Relaxed structures: Pmc21 ScAlN2(100) [wurtzite (11-20)] on Pmn21 AgCu2PS4(110)

2 cells of ScAlN2(100) on 1 of AgCu2PS4(110), with [010] along [001]; the film is strained by +3.9% and −0.5% in the plane and −1.3% along its normal. The learned potential PET-MAD placed the film on the substrate, for up to three pairs of terminations. DFT then relaxed up to 6 Å on each side of the interface, with the rest of the substrate held and the rest of the film rigid, and the same atoms of each slab alone.

The interface (8 Ag, 24 Al, 16 Cu, 48 N, 8 P, 32 S and 24 Sc atoms), relaxed in r2SCAN+rVV10:
160
Lattice="6.148 0 0 0 9.8216 0 0 0 51.2" pbc="T T F"
S 2.648 6.418 6.542
Ag 0.354 7.017 7.105
S 5.189 9.098 7.066
Cu 3.116 8.344 7.56
S 2.347 3.348 7.74
P 3.1 5.214 8.146
S 5.186 5.13 8.201
Cu 0.279 3.312 8.499
S 1.942 0.061 8.586
P 6.033 9.668 8.84
S 5.209 1.685 9.301
Cu 2.92 1.926 9.423
S 2.335 5.95 9.956
Cu 0.048 6.166 9.97
S 5.602 8.347 10.395
Ag 3.074 8.387 10.412
Ag 0.032 2.696 11.432
S 2.51 2.636 11.506
Cu 3.105 4.79 11.792
S 5.362 5.067 11.834
Cu 0.031 9.174 12.431
S 2.288 9.268 12.695
P 3.05 1.341 13.031
S 5.108 1.209 13.191
S 2.034 5.891 13.468
P 6.124 5.759 13.628
S 5.362 7.653 13.964
Cu 3.105 7.747 14.227
S 2.288 2.033 14.825
Cu 0.031 2.31 14.867
S 5.585 4.487 15.173
Ag 3.087 4.423 15.251
Ag 0.013 8.529 16.227
S 2.511 8.465 16.305
Cu 3.105 0.82 16.612
S 5.362 1.097 16.653
Cu 0.031 5.205 17.251
S 2.288 5.298 17.515
P 3.05 7.192 17.851
S 5.108 7.061 18.011
S 2.034 1.922 18.288
P 6.124 1.79 18.448
S 5.362 3.684 18.784
Cu 3.105 3.778 19.047
S 2.288 7.885 19.645
Cu 0.062 8.208 19.613
Ag 3.132 0.405 19.961
S 5.591 0.516 19.993
S 2.545 4.511 21.104
Ag 6.136 4.588 21.114
S 5.363 7.077 21.384
Cu 3.087 6.766 21.523
S 2.182 1.246 22.142
Cu 6.057 1.186 22.125
P 2.973 3.12 22.597
S 5.041 3.023 22.93
Cu 3.199 9.452 23.232
P 6.058 7.605 23.266
S 2.018 7.6 23.405
S 5.346 9.524 23.776
S 1.958 3.767 24.201
S 5.445 5.972 24.314
Cu 5.5 3.255 25.08
Ag 3.2 5.781 25.169
Sc 6.003 0.367 26.607
Sc 1.966 2.831 26.656
Sc 2.081 8.134 26.699
N 6.116 3.475 26.802
Sc 0.041 5.789 26.761
N 1.869 0.773 26.877
N 2.043 6.039 26.96
N 0.038 8.175 26.964
N 4.885 1.047 28.215
N 3.177 3.477 28.227
Al 5.013 2.947 28.286
N 3.248 8.447 28.349
Al 3.067 0.499 28.381
Al 3.091 5.391 28.372
N 4.898 5.952 28.372
Al 5.032 7.848 28.447
Sc 6.059 0.619 29.928
Sc 2.051 3.043 29.95
N 2.098 0.886 30.007
N 5.996 3.28 29.957
Sc 6.063 5.447 29.988
N 2.093 5.739 30.004
Sc 2.031 7.93 29.957
N 6.017 8.264 30.04
Al 3.087 0.455 31.608
N 4.895 1.027 31.608
Al 5.015 2.918 31.608
N 3.203 3.464 31.608
Al 3.087 5.366 31.608
N 4.895 5.937 31.608
Al 5.015 7.828 31.608
N 3.203 8.375 31.608
Sc 6.057 0.561 33.246
N 2.089 0.83 33.247
Sc 2.039 3.015 33.248
N 6.004 3.305 33.247
Sc 6.057 5.472 33.246
N 2.089 5.741 33.247
Sc 2.039 7.925 33.248
N 6.004 8.216 33.247
Al 3.087 0.455 34.886
N 4.895 1.027 34.886
Al 5.015 2.918 34.886
N 3.203 3.464 34.886
Al 3.087 5.366 34.886
N 4.895 5.937 34.886
Al 5.015 7.828 34.886
N 3.203 8.375 34.886
Sc 6.057 0.561 36.524
N 2.089 0.83 36.524
Sc 2.039 3.015 36.525
N 6.004 3.305 36.524
Sc 6.057 5.472 36.524
N 2.089 5.741 36.524
Sc 2.039 7.925 36.525
N 6.004 8.216 36.524
Al 3.087 0.455 38.163
N 4.895 1.027 38.163
Al 5.015 2.918 38.163
N 3.203 3.464 38.163
Al 3.087 5.366 38.163
N 4.895 5.937 38.163
Al 5.015 7.828 38.163
N 3.203 8.375 38.163
Sc 6.057 0.561 39.801
N 2.089 0.83 39.802
Sc 2.039 3.015 39.803
N 6.004 3.305 39.802
Sc 6.057 5.472 39.801
N 2.089 5.741 39.802
Sc 2.039 7.925 39.803
N 6.004 8.216 39.802
Al 3.092 0.458 41.401
Al 5.005 2.917 41.401
Al 3.092 5.369 41.401
Al 5.005 7.828 41.401
N 4.901 1.018 41.453
N 3.195 3.47 41.453
N 4.901 5.928 41.453
N 3.195 8.381 41.453
N 2.108 0.862 43.041
N 5.993 3.318 43.041
N 2.108 5.773 43.041
N 5.993 8.229 43.041
Sc 6.09 0.567 43.124
Sc 2.011 3.022 43.127
Sc 6.09 5.478 43.124
Sc 2.011 7.933 43.127
Al 3.309 0.376 44.386
Al 4.793 2.83 44.387
Al 3.309 5.286 44.386
Al 4.793 7.741 44.387
N 4.929 1.073 44.688
N 3.175 3.529 44.688
N 4.929 5.984 44.688
N 3.175 8.439 44.688

The strained slab of Pmc21 ScAlN2(100) [wurtzite (11-20)] alone (24 Al, 48 N and 24 Sc atoms), relaxed in r2SCAN+rVV10:
96
Lattice="6.148 0 0 0 9.8216 0 0 0 32" pbc="T T F"
Sc 6.116 0.561 7.026
Sc 1.996 3.017 7.024
Sc 6.116 5.472 7.026
Sc 1.996 7.927 7.024
N 1.962 0.932 7.165
N 0.002 3.387 7.165
N 1.962 5.842 7.165
N 0.002 8.298 7.165
N 4.899 1.038 8.604
N 3.213 3.492 8.603
N 4.899 5.949 8.604
N 3.213 8.403 8.603
Al 3.07 0.484 8.655
Al 5.042 2.941 8.656
Al 3.07 5.395 8.655
Al 5.042 7.852 8.656
Sc 6.064 0.574 10.276
N 2.101 0.851 10.309
Sc 2.046 3.027 10.274
N 6.01 3.311 10.31
Sc 6.064 5.485 10.276
N 2.101 5.762 10.309
Sc 2.046 7.938 10.274
N 6.01 8.222 10.31
Al 3.092 0.452 11.921
N 4.9 1.024 11.921
Al 5.02 2.915 11.921
N 3.208 3.461 11.921
Al 3.092 5.363 11.921
N 4.9 5.934 11.921
Al 5.02 7.825 11.921
N 3.208 8.372 11.921
Sc 6.062 0.558 13.559
N 2.094 0.827 13.56
Sc 2.044 3.012 13.561
N 6.009 3.302 13.56
Sc 6.062 5.469 13.559
N 2.094 5.738 13.56
Sc 2.044 7.922 13.561
N 6.009 8.213 13.56
Al 3.092 0.452 15.198
N 4.9 1.024 15.198
Al 5.02 2.915 15.198
N 3.208 3.461 15.198
Al 3.092 5.363 15.198
N 4.9 5.934 15.198
Al 5.02 7.825 15.198
N 3.208 8.372 15.198
Sc 6.062 0.558 16.837
N 2.094 0.827 16.837
Sc 2.044 3.012 16.838
N 6.009 3.302 16.837
Sc 6.062 5.469 16.837
N 2.094 5.738 16.837
Sc 2.044 7.922 16.838
N 6.009 8.213 16.837
Al 3.092 0.452 18.476
N 4.9 1.024 18.476
Al 5.02 2.915 18.476
N 3.208 3.461 18.476
Al 3.092 5.363 18.476
N 4.9 5.934 18.476
Al 5.02 7.825 18.476
N 3.208 8.372 18.476
Sc 6.062 0.558 20.114
N 2.094 0.827 20.114
Sc 2.044 3.012 20.116
N 6.009 3.302 20.114
Sc 6.062 5.469 20.114
N 2.094 5.738 20.114
Sc 2.044 7.922 20.116
N 6.009 8.213 20.114
Al 3.096 0.455 21.714
Al 5.01 2.914 21.714
Al 3.096 5.366 21.714
Al 5.01 7.825 21.714
N 4.906 1.014 21.766
N 3.2 3.467 21.766
N 4.906 5.925 21.766
N 3.2 8.378 21.766
Sc 6.096 0.564 23.437
N 2.113 0.859 23.354
Sc 2.016 3.019 23.44
N 5.998 3.315 23.354
Sc 6.096 5.475 23.437
N 2.113 5.77 23.354
Sc 2.016 7.93 23.44
N 5.998 8.226 23.354
Al 3.314 0.372 24.699
Al 4.799 2.827 24.7
Al 3.314 5.283 24.699
Al 4.799 7.738 24.7
N 4.934 1.07 25
N 3.18 3.526 25.001
N 4.934 5.98 25
N 3.18 8.436 25.001

The interface (8 Ag, 24 Al, 16 Cu, 48 N, 8 P, 32 S and 24 Sc atoms), relaxed in r2SCAN+rVV10:
160
Lattice="6.148 0 0 0 9.8216 0 0 0 51.2" pbc="T T F"
S 2.648 6.418 6.708
S 5.189 9.098 7.233
Ag 0.354 7.017 7.272
Cu 3.116 8.344 7.727
S 2.347 3.348 7.907
P 3.1 5.214 8.313
S 5.186 5.13 8.367
Cu 0.279 3.312 8.666
S 1.942 0.061 8.753
P 6.033 9.668 9.007
S 5.209 1.685 9.467
Cu 2.92 1.926 9.59
S 2.335 5.95 10.123
Cu 0.048 6.166 10.136
S 5.602 8.347 10.562
Ag 3.074 8.387 10.579
Ag 0.032 2.696 11.599
S 2.51 2.636 11.672
Cu 3.105 4.79 11.959
S 5.362 5.067 12
Cu 0.031 9.174 12.598
S 2.288 9.268 12.862
P 3.05 1.341 13.197
S 5.108 1.209 13.358
S 2.034 5.891 13.635
P 6.124 5.759 13.795
S 5.362 7.653 14.131
Cu 3.105 7.747 14.394
S 2.288 2.033 14.992
Cu 0.031 2.31 15.034
S 5.585 4.487 15.34
Ag 3.087 4.423 15.418
Ag 0.013 8.529 16.394
S 2.511 8.465 16.472
Cu 3.105 0.82 16.778
S 5.362 1.097 16.82
Cu 0.031 5.205 17.418
S 2.288 5.298 17.681
P 3.05 7.192 18.017
S 5.108 7.061 18.177
S 2.034 1.922 18.454
P 6.124 1.79 18.614
S 5.362 3.684 18.95
Cu 3.105 3.778 19.214
S 2.288 7.885 19.812
Cu 0.057 8.214 19.779
Ag 3.1 0.445 20.222
S 5.59 0.526 20.162
Ag 6.147 4.701 21.174
S 2.499 4.503 21.327
S 5.36 7.08 21.566
Cu 3.104 6.708 21.655
Cu 6.146 1.137 22.31
S 2.277 1.221 22.496
P 3.021 3.114 22.794
S 5.084 3.07 22.844
S 2.055 8.013 23.21
P 6.114 7.691 23.404
S 5.336 9.532 23.885
Cu 2.973 0.066 24.441
S 5.826 5.974 24.502
S 2.115 3.699 24.588
Cu 6.092 3.31 24.862
Ag 2.696 6.593 24.979
N 3.26 0.599 26.358
N 5.051 2.997 26.437
Al 3.386 3.768 26.592
Al 4.989 1.172 26.679
N 3.501 5.602 26.657
Al 5.168 6.355 26.701
N 5.091 8.165 26.677
Al 3.371 8.626 26.768
Sc 2.167 1.166 28.02
Sc 0.104 3.595 28.028
N 0.012 0.902 28.139
N 2.288 3.315 28.095
Sc 2.204 6.073 28.133
N 0.056 5.762 28.165
N 2.266 8.234 28.209
Sc 0.121 8.56 28.173
N 3.362 0.742 29.707
N 5.091 3.184 29.722
Al 5.175 1.294 29.781
Al 3.27 3.718 29.759
N 3.376 5.611 29.77
Al 5.183 6.171 29.781
N 5.062 8.074 29.797
Al 3.273 8.656 29.799
N 0.035 0.88 31.393
Sc 2.219 1.17 31.394
N 2.269 3.355 31.393
Sc 0.088 3.623 31.392
N 0.035 5.791 31.393
Sc 2.219 6.081 31.394
N 2.269 8.266 31.393
Sc 0.088 8.534 31.392
N 3.383 0.721 33.031
Al 5.194 1.267 33.031
N 5.075 3.158 33.031
Al 3.267 3.73 33.031
N 3.383 5.632 33.031
Al 5.194 6.178 33.031
N 5.075 8.069 33.031
Al 3.267 8.641 33.031
N 0.035 0.88 34.67
Sc 2.219 1.17 34.671
N 2.269 3.355 34.67
Sc 0.088 3.623 34.67
N 0.035 5.791 34.67
Sc 2.219 6.081 34.671
N 2.269 8.266 34.67
Sc 0.088 8.534 34.67
N 3.383 0.721 36.309
Al 5.194 1.267 36.309
N 5.075 3.158 36.309
Al 3.267 3.73 36.309
N 3.383 5.632 36.309
Al 5.194 6.178 36.309
N 5.075 8.069 36.309
Al 3.267 8.641 36.309
N 0.035 0.88 37.947
Sc 2.219 1.17 37.949
N 2.269 3.355 37.947
Sc 0.088 3.623 37.947
N 0.035 5.791 37.947
Sc 2.219 6.081 37.949
N 2.269 8.266 37.947
Sc 0.088 8.534 37.947
N 3.383 0.721 39.586
Al 5.194 1.267 39.586
N 5.075 3.158 39.586
Al 3.267 3.73 39.586
N 3.383 5.632 39.586
Al 5.194 6.178 39.586
N 5.075 8.069 39.586
Al 3.267 8.641 39.586
N 0.039 0.876 41.193
Sc 2.222 1.158 41.231
N 2.276 3.337 41.195
Sc 0.092 3.612 41.225
N 0.039 5.787 41.193
Sc 2.222 6.069 41.231
N 2.276 8.248 41.195
Sc 0.092 8.523 41.225
N 3.388 0.688 42.911
Al 5.228 1.231 42.862
N 5.079 3.144 42.909
Al 3.237 3.687 42.865
N 3.388 5.599 42.911
Al 5.228 6.142 42.862
N 5.079 8.055 42.909
Al 3.237 8.597 42.865
N 0.179 0.798 44.353
N 2.142 3.253 44.358
N 0.179 5.709 44.353
N 2.142 8.164 44.358
Sc 2.178 1.15 44.512
Sc 0.144 3.605 44.507
Sc 2.178 6.061 44.512
Sc 0.144 8.516 44.507

The strained slab of Pmc21 ScAlN2(100) [wurtzite (11-20)] alone (24 Al, 48 N and 24 Sc atoms), relaxed in r2SCAN+rVV10:
96
Lattice="6.148 0 0 0 9.8216 0 0 0 32" pbc="T T F"
N 3.341 0.668 6.998
N 5.094 3.124 6.998
N 3.34 5.579 6.998
N 5.094 8.034 6.998
Al 4.967 1.362 7.281
Al 3.468 3.817 7.281
Al 4.967 6.272 7.281
Al 3.468 8.728 7.28
N 0.011 0.874 8.645
Sc 2.173 1.169 8.558
N 2.275 3.33 8.644
Sc 0.113 3.624 8.559
N 0.011 5.785 8.645
Sc 2.173 6.08 8.558
N 2.275 8.242 8.644
Sc 0.112 8.535 8.559
N 3.359 0.732 10.24
N 5.073 3.184 10.24
N 3.359 5.642 10.24
N 5.073 8.094 10.24
Al 5.169 1.283 10.28
Al 3.263 3.741 10.28
Al 5.169 6.194 10.28
Al 3.263 8.652 10.28
N 0.024 0.889 11.884
Sc 2.207 1.179 11.885
N 2.257 3.364 11.884
Sc 0.077 3.632 11.883
N 0.024 5.8 11.884
Sc 2.207 6.09 11.885
N 2.257 8.275 11.884
Sc 0.077 8.543 11.883
N 3.371 0.73 13.523
Al 5.183 1.276 13.523
N 5.064 3.167 13.522
Al 3.256 3.739 13.522
N 3.371 5.641 13.523
Al 5.183 6.187 13.523
N 5.064 8.078 13.522
Al 3.256 8.65 13.522
N 0.024 0.889 15.161
Sc 2.207 1.179 15.162
N 2.257 3.364 15.161
Sc 0.077 3.632 15.161
N 0.024 5.8 15.161
Sc 2.207 6.09 15.162
N 2.257 8.275 15.161
Sc 0.077 8.543 15.161
N 3.371 0.73 16.8
Al 5.183 1.276 16.8
N 5.064 3.167 16.8
Al 3.256 3.739 16.8
N 3.371 5.641 16.8
Al 5.183 6.187 16.8
N 5.064 8.078 16.8
Al 3.256 8.65 16.8
N 0.024 0.889 18.439
Sc 2.207 1.179 18.44
N 2.257 3.364 18.439
Sc 0.077 3.632 18.438
N 0.024 5.8 18.439
Sc 2.207 6.09 18.44
N 2.257 8.275 18.439
Sc 0.077 8.543 18.438
N 3.371 0.73 20.077
Al 5.183 1.276 20.077
N 5.064 3.167 20.077
Al 3.256 3.739 20.077
N 3.371 5.641 20.077
Al 5.183 6.187 20.077
N 5.064 8.078 20.077
Al 3.256 8.65 20.077
N 0.028 0.885 21.684
Sc 2.211 1.167 21.722
N 2.265 3.346 21.686
Sc 0.081 3.621 21.716
N 0.028 5.796 21.684
Sc 2.211 6.078 21.722
N 2.265 8.257 21.686
Sc 0.081 8.531 21.716
N 3.377 0.697 23.402
Al 5.217 1.24 23.353
N 5.068 3.153 23.4
Al 3.226 3.695 23.356
N 3.377 5.608 23.402
Al 5.217 6.151 23.353
N 5.068 8.064 23.4
Al 3.226 8.606 23.356
N 0.168 0.807 24.844
N 2.13 3.262 24.849
N 0.168 5.718 24.844
N 2.13 8.173 24.849
Sc 2.167 1.159 25.003
Sc 0.133 3.614 24.998
Sc 2.167 6.07 25.003
Sc 0.133 8.525 24.998
